Relaxed point defects in Na2Sn2Ge2O7 (P-3)

Each is one defect in a periodic cell, named by the atoms that it adds and removes. Nearby atoms may have rearranged, and its site needn't be the most stable one. Unless it was free, the lattice is the bulk crystal's, which may come from another functional.

One interstitial Sn atom (Ge12Na12O42Sn13, charge +4), loosely relaxed in r2SCAN:
79
Lattice="8.2435 4.7594 0 0 9.5188 0 0 0 14.8682" pbc="T T T"
O 5.56 9.877 0.023
O 0.63 9.812 0.102
Sn 3.244 11.004 0.581
Sn 5.938 6.231 0.82
Sn 0.461 6.212 1.102
Ge 3.165 4.638 1.5
Ge 5.827 9.442 1.739
Ge 0.476 9.589 1.841
O 3.752 3.031 1.907
O 4.355 5.784 2.109
O 6.27 7.812 2.164
O 4.1 9.76 2.193
O 7.041 5.054 2.26
O 1.63 4.992 2.368
O 7 10.605 2.388
O 1.597 1.306 2.597
O 1.387 8.2 2.561
Na 5.859 12.681 2.83
Na 8.141 8.042 3.402
Na 2.805 6.58 3.541
Sn 2.745 9.523 3.714
Na 2.682 2.95 3.86
Na 5.591 6.139 4.04
Na 7.899 11.077 4.581
O 3.883 8.229 4.856
O 4.147 10.858 4.864
O 6.746 13.17 5.024
O 3.874 4.498 5.051
O 6.703 9.2 5.168
O 1.399 9.274 5.243
O 1.147 3.722 5.322
O 7.468 6.448 5.255
O 1.762 6.474 5.504
Ge 5.032 9.452 5.589
Ge 7.91 4.817 5.686
Ge 2.343 4.867 5.921
Sn 5.03 3.236 6.288
Sn 7.809 8.022 6.609
Sn 2.287 8.021 6.823
O 4.851 9.277 7.329
O 8.151 13.926 7.404
O 2.802 4.579 7.584
Sn 5.286 6.252 8.409
Sn 8.106 11.009 8.446
Sn 2.543 1.613 8.469
Ge 5.225 9.445 9.122
Ge 8.054 4.672 9.227
Ge 2.598 4.722 9.382
O 6.345 10.756 9.463
O 5.858 7.875 9.608
O 0.888 1.219 9.68
O 6.391 5.016 9.676
O 3.628 9.84 9.739
O 3.117 3.105 9.845
O 0.92 5.055 9.793
O 3.716 6.028 9.761
O 0.326 7.83 9.758
Na 5.376 12.617 10.597
Na 8.139 7.902 10.674
Na 2.624 7.952 10.656
Na 5.56 6.4 11.594
Na 2.84 11.107 11.635
Na 0.086 6.446 11.686
O 1.762 3.507 12.543
O 4.556 4.483 12.484
O 2.346 6.43 12.452
O 5.144 11.225 12.535
O 4.581 8.312 12.617
O 1.845 9.219 12.555
O 7.317 9.28 12.598
O 7.861 6.43 12.691
O 7.38 13.065 12.845
Ge 2.88 4.816 12.908
Ge 5.657 9.622 13.059
Ge 0.254 9.621 13.18
Sn 5.608 3.295 13.837
Sn 2.923 7.922 13.825
Sn 0.179 3.3 13.875
O 2.711 4.965 14.709

One interstitial Sn atom (Ge12Na12O42Sn13, charge +2), loosely relaxed in r2SCAN:
79
Lattice="8.2435 4.7594 0 0 9.5188 0 0 0 14.8682" pbc="T T T"
Sn 5.414 6.473 0.753
Sn 2.636 1.707 0.886
Sn 8.068 11.165 0.89
Ge 2.558 4.812 1.6
Ge 7.996 4.862 1.715
Ge 5.359 9.652 1.733
O 3.807 5.965 1.934
O 5.765 8.008 2.148
O 0.987 5.302 2.245
O 2.893 3.225 2.312
O 6.453 5.412 2.317
O 0.155 7.991 2.276
O 6.532 10.837 2.26
O 1.179 0.953 2.363
O 3.773 10.149 2.38
Sn 2.336 8.467 3.015
Na 0.623 3.255 3.297
Na 5.55 3.263 3.253
Na 4.215 6.251 4.009
Na 6.414 7.149 4.022
Na 8.149 11.046 4.193
Na 2.993 1.82 4.367
O 1.767 9.14 5.05
O 4.38 4.301 5.139
O 4.47 8.25 5.139
O 7.217 9.043 5.143
O 7.191 13.057 5.109
O 5.143 11.12 5.159
O 1.65 3.489 5.314
O 2.305 6.317 5.277
O 7.962 6.369 5.253
Ge 0.112 9.483 5.675
Ge 5.595 9.509 5.694
Ge 2.793 4.706 5.832
Sn 2.874 7.921 6.537
Sn 5.609 12.7 6.481
Sn 0.049 3.163 6.621
O 0.323 9.339 7.426
O 5.615 9.472 7.46
O 3.005 4.747 7.571
Sn 2.768 1.609 8.442
Sn 5.46 6.358 8.44
Sn 0.012 6.326 8.451
Ge 0.039 9.477 9.209
Ge 5.509 9.503 9.256
Ge 2.779 4.745 9.352
O 6.6 5.052 9.602
O 1.139 1.237 9.718
O 1.097 5.08 9.741
O 3.835 9.837 9.695
O 6.637 10.763 9.749
O 3.275 3.119 9.816
O 3.905 6.018 9.826
O 0.52 7.877 9.774
O 6.014 7.892 9.765
Na 5.501 3.176 10.65
Na 8.222 7.901 10.612
Na 2.725 7.951 10.676
Na 2.662 1.615 11.6
Na 5.413 6.429 11.637
Na 8.154 11.13 11.629
O 1.467 3.561 12.421
O 7.621 6.43 12.493
O 4.86 11.218 12.52
O 4.3 4.503 12.552
O 2.105 6.433 12.568
O 4.236 8.336 12.567
O 1.557 9.25 12.624
O 7.024 9.264 12.64
O 7.003 13.073 12.556
Ge 2.61 4.792 12.959
Ge 8.121 4.83 13.026
Ge 5.352 9.612 13.059
Sn 5.371 3.245 13.839
Sn 8.167 7.972 13.818
Sn 2.637 7.978 13.873
O 2.43 4.541 14.731
O 7.98 4.933 14.829
O 5.111 9.73 14.845

One interstitial Sn atom (Ge12Na12O42Sn13, charge +3, atomic moments summing to 0.9 μB), loosely relaxed in r2SCAN:
79
Lattice="8.2435 4.7594 0 0 9.5188 0 0 0 14.8682" pbc="T T T"
O 0.462 9.712 0.012
Sn 3.059 11.078 0.64
Sn 5.826 6.333 0.825
Sn 0.374 6.359 1.08
Ge 3.076 4.715 1.521
Ge 5.821 9.527 1.695
Ge 0.321 9.579 1.759
O 3.666 3.106 1.919
O 4.254 5.878 2.133
O 4.11 9.886 2.13
O 6.914 5.135 2.235
O 6.229 7.896 2.17
O 1.529 5.084 2.343
O 1.512 1.296 2.362
O 1.045 8.079 2.432
O 6.959 10.701 2.379
Na 5.793 12.714 2.908
Na 8.171 8.045 3.349
Na 2.696 6.674 3.506
Sn 2.73 9.528 3.715
Na 2.805 2.843 3.917
Na 5.564 6.189 4.08
Na 7.943 11.066 4.523
O 3.969 8.24 5.045
O 4.489 10.983 4.996
O 6.776 13.091 5.044
O 3.968 4.432 5.082
O 7.514 6.376 5.245
O 6.822 9.129 5.186
O 1.241 3.633 5.291
O 1.373 9.129 5.307
O 1.831 6.406 5.497
Ge 7.911 4.745 5.734
Ge 5.173 9.463 5.655
Ge 2.419 4.798 5.899
Sn 5.125 3.156 6.352
Sn 7.91 7.937 6.596
Sn 2.449 7.945 6.78
O 5.015 9.337 7.402
O 8.013 13.952 7.471
O 2.778 4.574 7.591
Sn 2.578 1.581 8.472
Sn 5.313 6.274 8.454
Sn 8.112 11.038 8.453
Ge 5.286 9.461 9.2
Ge 8.06 4.683 9.271
Ge 2.608 4.708 9.381
O 6.411 10.757 9.581
O 0.926 1.216 9.691
O 5.88 7.877 9.685
O 3.13 3.088 9.837
O 0.933 5.057 9.785
O 6.41 5.056 9.755
O 3.728 6.005 9.787
O 0.355 7.84 9.777
O 3.665 9.84 9.766
Na 5.398 3.123 10.623
Na 2.642 7.939 10.65
Na 8.152 7.893 10.663
Na 5.562 6.395 11.629
Na 2.845 11.108 11.638
Na 0.077 6.403 11.655
O 1.752 3.521 12.509
O 4.544 4.469 12.498
O 2.345 6.438 12.453
O 1.819 9.208 12.52
O 7.313 9.237 12.545
O 5.128 11.208 12.512
O 7.841 6.413 12.605
O 4.556 8.313 12.604
O 7.317 13.05 12.703
Ge 2.871 4.819 12.909
Ge 5.663 9.608 13.026
Ge 0.197 9.587 13.083
Sn 0.167 3.253 13.839
Sn 5.615 3.256 13.831
Sn 2.9 7.946 13.816
O 2.711 4.962 14.701
O 5.691 9.861 14.829

One interstitial Sn atom (Ge12Na12O42Sn13, charge +1, atomic moments summing to 0.5 μB), loosely relaxed in r2SCAN:
79
Lattice="8.2435 4.7594 0 0 9.5188 0 0 0 14.8682" pbc="T T T"
Sn 2.718 1.833 0.729
Sn 5.429 6.487 0.727
Sn 8.064 11.197 0.869
Ge 2.551 4.853 1.62
Ge 8.027 4.896 1.735
Ge 5.361 9.659 1.69
O 3.819 5.992 1.927
O 5.779 8.027 2.147
O 6.513 10.863 2.229
O 2.906 3.264 2.306
O 0.972 5.324 2.257
O 6.473 5.452 2.325
O 0.142 8.001 2.286
O 3.769 10.15 2.306
O 1.21 0.944 2.418
Sn 2.325 8.538 2.943
Na 0.641 3.224 3.237
Na 5.561 3.3 3.182
Na 4.23 6.281 3.997
Na 6.443 7.164 3.979
Na 8.151 11.062 4.15
Na 3.011 1.837 4.266
O 4.387 4.314 5.138
O 1.782 9.148 5.082
O 5.137 11.116 5.149
O 7.199 13.052 5.115
O 4.497 8.233 5.163
O 7.23 9.064 5.152
O 1.662 3.475 5.287
O 2.315 6.312 5.273
O 7.944 6.368 5.256
Ge 0.121 9.485 5.674
Ge 5.604 9.513 5.701
Ge 2.793 4.699 5.822
Sn 2.878 7.919 6.523
Sn 5.614 12.698 6.464
Sn 0.066 3.157 6.606
O 0.25 9.38 7.438
O 5.592 9.492 7.469
O 2.931 4.739 7.571
Sn 2.761 1.596 8.456
Sn 0.014 6.314 8.46
Sn 5.462 6.338 8.455
Ge 0.029 9.475 9.227
Ge 5.507 9.498 9.264
Ge 2.769 4.731 9.359
O 6.595 5.049 9.648
O 1.138 1.226 9.742
O 3.834 9.827 9.707
O 3.279 3.11 9.821
O 1.09 5.068 9.763
O 3.898 6.002 9.83
O 0.525 7.872 9.768
O 6.017 7.885 9.761
O 6.633 10.762 9.753
Na 5.495 3.172 10.727
Na 8.202 7.898 10.687
Na 2.706 7.954 10.71
Na 2.663 1.596 11.649
Na 5.403 6.411 11.686
Na 8.134 11.131 11.663
O 1.467 3.525 12.466
O 7.616 6.401 12.518
O 4.224 8.336 12.521
O 4.882 11.205 12.52
O 4.283 4.478 12.595
O 2.101 6.421 12.552
O 1.544 9.22 12.623
O 7.036 9.214 12.576
O 6.99 13.044 12.573
Ge 2.592 4.781 12.979
Ge 5.375 9.587 13.015
Ge 8.106 4.795 13.055
Sn 5.332 3.219 13.928
Sn 8.144 7.935 13.872
Sn 2.649 7.964 13.875
O 2.374 4.617 14.75
O 7.991 4.891 14.849
O 5.181 9.624 14.799

O in place of one Na atom (Ge12Na11O43Sn12, charge +1), loosely relaxed in r2SCAN:
78
Lattice="8.2435 4.7594 0 0 9.5188 0 0 0 14.8682" pbc="T T T"
O 5.643 9.284 0.066
O 0.034 9.145 0.236
Sn 7.87 11.239 0.923
O 0.176 3.49 1.04
Sn 5.403 6.238 1.033
Sn 2.503 10.888 1
Ge 2.614 4.541 1.485
O 0.776 4.622 1.783
Ge 5.385 9.38 1.845
O 3.502 5.923 2.023
Ge 8.131 14.129 2.036
O 3.219 3.024 2.075
O 3.71 9.771 2.21
O 6.463 10.687 2.337
O 6.445 4.988 2.387
O 5.629 7.74 2.404
O 1.117 0.996 2.478
O 0.335 7.692 2.454
Na 5.345 3.093 3.327
Na 2.737 7.881 3.328
Na 2.543 1.594 4.271
Na 5.681 6.441 4.323
Na 8.123 11.056 4.328
O 4.426 4.455 5.08
O 2.196 6.393 5.124
O 1.656 3.535 5.188
O 4.347 8.268 5.22
O 1.647 9.159 5.24
O 4.904 11.146 5.166
O 7.106 13.024 5.197
O 7.727 6.344 5.309
O 7.104 9.219 5.259
Ge 2.782 4.805 5.624
Ge 5.445 9.555 5.725
Ge -0.001 9.494 5.771
Sn 0.029 3.221 6.446
Sn 5.453 3.215 6.46
Sn 2.737 7.904 6.515
O 2.919 4.912 7.412
O 5.353 9.64 7.512
O 8.234 14.127 7.555
Sn 0.047 6.439 8.433
Sn 2.796 11.124 8.437
Sn 5.583 6.401 8.464
Ge 2.831 4.822 9.182
Ge 0.057 0.033 9.327
Ge 5.53 9.587 9.282
O 3.325 3.207 9.709
O 1.187 5.195 9.709
O 1.194 1.294 9.802
O 3.977 6.03 9.785
O 0.565 7.943 9.846
O 6.088 7.986 9.786
O 3.883 9.935 9.824
O 6.69 10.822 9.788
O 6.669 5.215 9.854
Na 0.122 3.291 10.443
Na 5.549 3.256 10.613
Na 2.832 7.94 10.6
Na 5.635 6.402 11.635
Na 0.014 6.504 11.594
Na 2.858 11.04 11.594
O 1.694 3.524 12.286
O 4.514 4.45 12.537
O 2.295 6.433 12.462
O 4.497 8.307 12.56
O 1.721 9.263 12.737
O 5.111 11.138 12.676
O 7.163 13.228 12.658
Ge 2.832 4.802 12.791
O 7.35 9.301 12.758
O 7.815 6.496 13.222
Ge 5.616 9.523 13.176
Ge 0.105 9.56 13.375
Sn 0.395 3.44 13.842
Sn 5.564 3.24 13.919
Sn 2.884 7.913 13.876
O 2.318 4.502 14.548

O in place of one Na atom (Ge12Na11O43Sn12, charge -1), loosely relaxed in r2SCAN:
78
Lattice="8.2435 4.7594 0 0 9.5188 0 0 0 14.8682" pbc="T T T"
O 8.113 4.861 0.015
O 5.287 9.761 0.002
Sn 5.53 6.1 0.808
Sn 2.736 1.614 0.973
Sn 0.022 6.354 0.98
O 6.517 7.885 1.556
Ge 0.018 0.026 1.816
Ge 2.766 4.782 1.77
Ge 5.498 9.562 1.801
O 3.957 6.025 2.194
O 1.196 1.211 2.312
O 3.32 3.182 2.264
O 6.582 5.082 2.302
O 1.171 5.248 2.307
O 0.548 7.926 2.26
O 3.829 9.919 2.282
O 6.645 10.817 2.271
O 5.777 8.124 2.914
Na 2.824 7.922 3.236
Na 5.513 12.656 3.258
Na 2.647 1.628 4.143
Na 0.046 6.15 4.153
Na 5.631 6.267 4.208
O 4.468 4.385 5.143
O 4.984 11.09 5.142
O 7.171 12.948 5.142
O 2.276 6.334 5.159
O 4.42 8.206 5.199
O 1.716 9.14 5.177
O 1.711 3.452 5.27
O 7.717 6.28 5.284
O 7.211 9.232 5.368
Ge 2.822 4.74 5.686
Ge 0.053 9.435 5.696
Ge 5.512 9.497 5.707
Sn 5.544 12.64 6.445
Sn 0.059 3.114 6.476
Sn 2.794 7.887 6.488
O 2.921 4.837 7.477
O 0.093 9.3 7.489
O 5.305 9.558 7.495
Sn 0.019 6.34 8.44
Sn 5.495 6.339 8.435
Sn 2.753 11.068 8.443
Ge 2.784 4.747 9.255
Ge 0.011 9.472 9.266
Ge 5.477 9.512 9.27
O 3.289 3.128 9.746
O 1.119 5.082 9.737
O 6.593 5.083 9.734
O 1.133 1.221 9.766
O 3.913 5.997 9.8
O 0.518 7.869 9.82
O 6.024 7.904 9.755
O 3.829 9.859 9.815
O 6.638 10.752 9.75
Na 0.007 3.166 10.665
Na 2.755 7.916 10.725
Na 5.508 12.678 10.688
Na 2.751 1.59 11.642
Na 5.497 6.349 11.641
Na 8.24 11.106 11.65
O 1.603 3.536 12.514
O 7.736 6.38 12.54
O 4.991 11.149 12.51
O 4.401 4.406 12.558
O 2.24 6.389 12.568
O 4.37 8.265 12.611
O 1.667 9.188 12.639
O 7.138 9.196 12.611
O 7.12 13.037 12.577
Ge 2.748 4.767 13.059
Ge 8.24 4.781 13.1
Ge 5.48 9.553 13.105
Sn 0.029 3.181 13.882
Sn 2.757 7.923 13.928
Sn 5.494 12.678 13.884
O 2.657 4.734 14.84

O in place of one Na atom (Ge12Na11O43Sn12, charge -3), loosely relaxed in r2SCAN:
78
Lattice="8.2435 4.7594 0 0 9.5188 0 0 0 14.8682" pbc="T T T"
O 0.328 9.468 0.065
Sn 2.734 1.64 0.846
Sn 5.386 6.464 0.828
Sn 8.233 11.372 1.002
O 6.415 4.955 1.729
Ge 5.529 9.58 1.72
Ge 2.726 4.821 1.75
O 1.219 1.389 2.127
O 3.841 9.906 2.135
O 3.282 3.217 2.215
Ge 8.148 4.964 2.196
O 1.105 5.296 2.201
O 3.86 6.091 2.233
O 5.946 7.943 2.195
O 6.597 10.868 2.276
O 0.466 8.029 2.423
Na 5.488 3.282 3.216
Na 2.739 7.986 3.249
O 7.717 5.524 3.883
Na 2.485 1.745 4.064
Na 8.196 10.969 4.146
Na 5.704 6.562 4.155
O 4.389 4.471 5.147
O 4.298 8.263 5.122
O 4.86 11.134 5.12
O 2.122 6.385 5.223
O 7.069 9.157 5.204
O 1.655 9.273 5.159
O 1.621 3.51 5.304
O 7.097 12.858 5.256
Ge 8.144 4.803 5.498
Ge 5.404 9.531 5.628
Ge 2.748 4.808 5.712
O 7.453 6.284 6.299
Sn 5.453 3.151 6.445
Sn 2.626 8.026 6.49
Sn 8.242 8.147 6.636
O 0.28 8.947 7.372
O 5.367 9.613 7.431
O 2.868 4.839 7.508
Sn 5.406 6.345 8.322
Sn 2.751 1.587 8.379
Sn 8.239 11.109 8.428
Ge 0.021 9.423 9.066
Ge 5.463 9.512 9.211
Ge 2.754 4.759 9.291
O 6.595 5.073 9.52
O 1.082 1.227 9.602
O 6.027 7.902 9.671
O 3.804 9.85 9.736
O 6.591 10.762 9.738
O 3.246 3.121 9.756
O 1.101 5.106 9.792
O 3.902 5.978 9.842
O 0.471 7.874 9.83
Na 0.012 3.149 10.628
Na 5.54 3.206 10.652
Na 2.716 7.924 10.684
Na 5.548 6.347 11.59
Na 0.012 6.385 11.63
Na 2.772 11.097 11.604
O 1.651 3.531 12.53
O 4.434 4.427 12.516
O 4.395 8.3 12.529
O 1.688 9.175 12.509
O 7.191 9.155 12.484
O 5.03 11.148 12.492
O 2.236 6.398 12.567
O 7.77 6.367 12.601
O 7.142 13.082 12.601
Ge 2.786 4.788 13.043
Ge 5.548 9.543 13.017
Ge 0.072 9.529 13.196
Sn 0.034 3.201 13.871
Sn 2.762 7.988 13.879
Sn 5.516 12.699 13.876
O 2.861 4.787 14.818
O 5.694 9.631 14.792

O in place of one Na atom (Ge12Na11O43Sn12, charge -2, atomic moments summing to 0.8 μB), loosely relaxed in r2SCAN:
78
Lattice="8.2435 4.7594 0 0 9.5188 0 0 0 14.8682" pbc="T T T"
O 5.475 10.311 0.002
O 8.095 4.901 0.087
O 6.019 7.932 0.779
Sn 5.572 5.971 0.868
Sn 2.865 11.097 0.893
Sn 0.069 6.364 0.997
Ge 2.821 4.767 1.747
Ge 5.6 9.397 1.834
Ge 0.123 9.568 1.874
O 3.861 9.789 2.099
O 3.44 3.169 2.156
O 4.018 5.999 2.23
O 1.306 1.259 2.269
O 1.235 5.211 2.303
O 0.614 7.939 2.31
O 6.739 10.744 2.258
O 6.698 5.153 2.395
Na 2.914 7.879 3.317
Na 5.6 12.583 3.258
O 5.745 8.501 3.39
Na 2.634 1.594 4.153
Na 0.116 6.074 4.19
Na 5.621 6.242 4.214
O 4.97 10.913 4.893
O 4.463 4.243 5.141
Ge 5.572 9.235 5.06
O 2.26 6.258 5.236
O 7.187 12.819 5.15
O 1.722 3.373 5.327
O 7.715 6.205 5.282
O 1.699 9.086 5.267
O 4.403 7.935 5.387
O 7.297 9.24 5.451
Ge 2.847 4.664 5.721
Ge 0.007 9.35 5.735
Sn 5.509 12.295 6.379
Sn 0.038 3.051 6.511
Sn 2.782 7.832 6.6
O 5.282 9.648 7.357
O 2.961 4.805 7.51
O 8.168 14.028 7.529
Sn 5.477 6.329 8.45
Sn 2.74 11.054 8.433
Sn 8.231 11.088 8.44
Ge 5.446 9.528 9.094
Ge 2.766 4.738 9.28
Ge 8.218 14.228 9.302
O 5.977 7.935 9.712
O 6.615 10.73 9.73
O 1.108 1.211 9.786
O 3.267 3.114 9.761
O 1.097 5.069 9.753
O 6.574 5.108 9.818
O 3.882 5.997 9.836
O 3.823 9.864 9.784
O 0.481 7.865 9.854
Na 5.482 12.666 10.637
Na 2.733 7.955 10.682
Na 8.187 7.957 10.69
Na 2.737 1.627 11.613
Na 5.468 6.447 11.637
Na 8.203 11.121 11.645
O 1.589 3.604 12.531
O 4.38 4.479 12.519
O 2.233 6.477 12.548
O 4.978 11.24 12.463
O 7.641 6.452 12.685
O 7.12 9.244 12.686
O 1.615 9.269 12.658
O 7.11 13.062 12.677
O 4.373 8.372 12.762
Ge 2.727 4.847 13.028
Ge 8.205 4.849 13.169
Ge 5.484 9.686 13.203
Sn 5.417 3.221 13.852
Sn 0.018 3.286 13.982
Sn 2.695 7.991 13.957
O 2.793 4.938 14.818

O in place of one Ge atom (Ge11Na12O43Sn12, charge +2), loosely relaxed in r2SCAN:
78
Lattice="8.2435 4.7594 0 0 9.5188 0 0 0 14.8682" pbc="T T T"
O 5.173 9.492 0.187
Sn 2.61 11.001 0.92
Sn 8.035 11.373 0.947
Sn 5.72 6.49 1.018
Ge 2.741 5.075 1.563
O 2.929 3.35 1.83
O 8.172 4.843 1.859
Ge 5.404 9.625 1.973
O 1.216 5.713 2.179
O 4.093 5.99 2.23
O 0.873 1.057 2.359
O 6.839 5.165 2.399
O 5.996 8.019 2.427
O 0.292 8.291 2.365
O 3.729 10.034 2.428
O 6.552 10.895 2.392
Na 5.508 3.271 3.34
Na 8.193 7.958 3.335
Na 2.647 8.011 3.351
Na 5.443 6.459 4.347
Na 8.185 11.115 4.335
Na 2.771 11.064 4.429
O 1.592 3.544 5.05
O 4.399 4.422 5.11
O 2.227 6.398 5.148
O 7.708 6.408 5.124
O 7.123 9.177 5.148
O 4.302 8.337 5.18
O 1.623 9.176 5.208
O 4.962 11.152 5.246
O 7.072 13.043 5.162
Ge 2.737 4.77 5.604
Ge 8.198 4.794 5.642
Ge 5.489 9.535 5.716
Sn 0.014 3.187 6.454
Sn 5.481 3.235 6.506
Sn 2.718 7.936 6.501
O 2.749 4.659 7.388
O 8.087 4.877 7.427
O 5.588 9.388 7.488
Sn 8.155 11.079 8.336
Sn 2.716 1.592 8.402
Sn 5.496 6.353 8.441
Ge 2.703 4.744 9.168
Ge 8.205 4.761 9.2
Ge 5.475 9.494 9.266
O 1.032 5.083 9.643
O 0.447 7.882 9.628
O 1.112 1.238 9.717
O 3.201 3.145 9.745
O 3.852 5.972 9.697
O 3.816 9.87 9.724
O 6.603 10.765 9.739
O 6.584 5.137 9.799
O 5.97 7.896 9.839
Na 2.666 7.893 10.234
Na 0.016 3.144 10.592
Na 5.478 3.193 10.555
Na 8.121 10.984 11.483
Na 2.824 11.081 11.539
Na 5.636 6.272 11.638
O 1.796 9.046 12.106
O 2.176 6.213 12.185
O 4.459 4.358 12.549
O 7.214 12.906 12.598
O 5.026 10.98 12.668
O 1.707 3.394 12.801
O 7.149 8.973 12.825
O 4.477 8.004 12.874
Ge 2.8 4.743 12.975
O 7.903 6.134 13.001
Ge 0.275 9.257 13.019
Ge 5.513 9.412 13.308
Sn 2.613 7.71 13.429
Sn 5.558 12.64 13.867
Sn 0.101 3.07 14.115
O 1.131 8.498 14.523
O 2.786 5.63 14.627

O in place of one Ge atom (Ge11Na12O43Sn12, charge -2), loosely relaxed in r2SCAN:
78
Lattice="8.2435 4.7594 0 0 9.5188 0 0 0 14.8682" pbc="T T T"
Sn 2.583 1.597 0.991
Sn 6.016 6.107 1.04
Sn 8.202 11.441 1.008
Ge 2.879 4.9 1.676
Ge 5.545 9.406 1.75
O 3.523 3.306 2.032
O 4.121 6.083 2.115
O 3.897 9.795 2.246
O 1.312 5.482 2.307
O 6.189 7.842 2.299
O 6.662 10.675 2.294
O 1.276 1.751 2.41
O 6.568 4.779 2.642
O 0.193 7.955 2.705
O 8.026 14.109 2.835
Na 2.663 7.947 3.105
Na 0.068 3.374 3.169
Na 5.44 12.439 3.228
Na 2.703 1.621 4.118
Na 5.437 6.358 4.131
Na 8.232 11.029 4.244
O 7.618 6.374 5.113
O 4.345 8.248 5.145
O 1.657 9.181 5.072
O 1.582 3.521 5.18
O 4.376 4.406 5.173
O 2.204 6.375 5.181
O 7.131 9.181 5.183
O 4.914 11.12 5.184
O 7.096 12.921 5.23
Ge 8.209 4.75 5.462
Ge 2.724 4.766 5.678
Ge 5.465 9.51 5.65
Sn 8.2 7.869 6.445
Sn 2.7 7.982 6.429
Sn 5.463 3.171 6.482
O 0.064 0.081 7.305
O 5.456 9.506 7.444
O 2.748 4.77 7.468
Sn 2.74 1.595 8.413
Sn 5.444 6.362 8.387
Sn 8.213 11.068 8.376
Ge 8.231 4.761 9.084
Ge 5.472 9.513 9.233
Ge 2.725 4.759 9.255
O 6.571 5.086 9.605
O 0.517 7.911 9.597
O 1.103 1.248 9.664
O 3.254 3.148 9.747
O 1.057 5.101 9.72
O 3.869 6.013 9.743
O 6.007 7.901 9.714
O 3.816 9.864 9.733
O 6.606 10.779 9.708
Na 0.002 3.133 10.704
Na 5.496 3.192 10.69
Na 2.704 7.943 10.687
Na 8.223 11.109 11.619
Na 5.518 6.343 11.661
Na 2.739 11.076 11.701
O 7.064 13.037 12.435
O 1.637 3.514 12.487
O 7.755 6.347 12.541
O 2.226 6.386 12.45
O 4.367 8.257 12.543
O 1.63 9.133 12.477
O 7.163 9.148 12.494
O 4.412 4.432 12.578
O 4.979 11.097 12.577
Ge 2.738 4.791 13.023
Ge 5.521 9.487 13.068
Ge 8.23 14.232 13.115
Sn 0.035 3.153 13.86
Sn 2.696 7.95 13.851
Sn 5.557 12.693 13.871
O 2.529 4.94 14.778
O 5.696 9.358 14.833
O 8.198 14.047 14.843

O in place of one Ge atom (Ge11Na12O43Sn12, charge -4), loosely relaxed in r2SCAN:
78
Lattice="8.2435 4.7594 0 0 9.5188 0 0 0 14.8682" pbc="T T T"
Sn 2.83 11.131 1
Sn 5.93 5.971 1.24
Sn 0.077 6.663 1.28
Ge 2.874 4.804 1.776
Ge 5.55 9.398 1.756
O 3.598 3.26 2.219
O 3.948 6.139 2.175
O 1.208 5.115 2.263
O 6.128 7.822 2.279
O 3.935 9.849 2.322
O 6.687 10.615 2.33
O 1.376 1.904 2.418
O 0.988 9.991 2.379
O 6.558 4.871 2.79
O 0.449 7.743 2.9
Na 2.731 8.019 3.153
Na 8.197 8.139 3.238
Na 5.558 12.438 3.343
Ge 8.175 14.106 3.837
Na 2.845 11.121 4.206
Na 5.424 6.373 4.254
Na 8.235 10.914 4.42
O 7.77 6.262 4.629
O 1.585 9.236 4.825
O 7.196 12.948 4.946
O 1.719 3.445 5.14
O 2.186 6.322 5.194
O 4.276 8.294 5.228
O 7.121 8.996 5.232
O 5.054 11.123 5.294
O 4.464 4.528 5.381
Ge 2.751 4.742 5.749
Ge 5.493 9.478 5.728
Sn 0.03 2.6 6.234
Sn 2.392 8.132 6.281
Sn 5.916 12.891 6.468
O 7.869 4.827 7.403
O 2.464 4.756 7.522
O 5.532 9.394 7.523
Sn 2.648 1.578 8.384
Sn 5.434 6.351 8.446
Sn 8.144 11.109 8.424
Ge 8.089 4.779 9.126
Ge 2.638 4.76 9.285
Ge 5.422 9.512 9.281
O 1.049 1.23 9.682
O 3.192 3.143 9.747
O 0.388 7.93 9.707
O 3.752 9.868 9.739
O 0.99 5.128 9.824
O 6.472 5.135 9.823
O 3.767 6.028 9.769
O 5.932 7.906 9.815
O 6.534 10.79 9.786
Na 2.624 7.942 10.6
Na 5.453 3.201 10.721
Na 8.173 7.953 10.714
Na 5.415 6.374 11.616
Na 2.743 11.077 11.596
Na 8.186 11.13 11.67
O 7.633 6.436 12.314
O 1.616 9.098 12.336
O 4.332 8.29 12.543
O 7.147 9.21 12.54
O 1.638 3.407 12.582
O 4.39 4.419 12.562
O 2.176 6.326 12.58
O 4.965 11.145 12.592
O 7.12 13.074 12.635
Ge 0.022 0.13 12.953
Ge 2.714 4.717 13.084
Ge 5.51 9.519 13.063
Sn 2.655 8.005 13.818
Sn 5.498 3.215 13.927
Sn 8.231 7.722 13.937
O 0.347 0.693 14.571
O 2.786 4.655 14.847
O 5.439 9.449 14.844
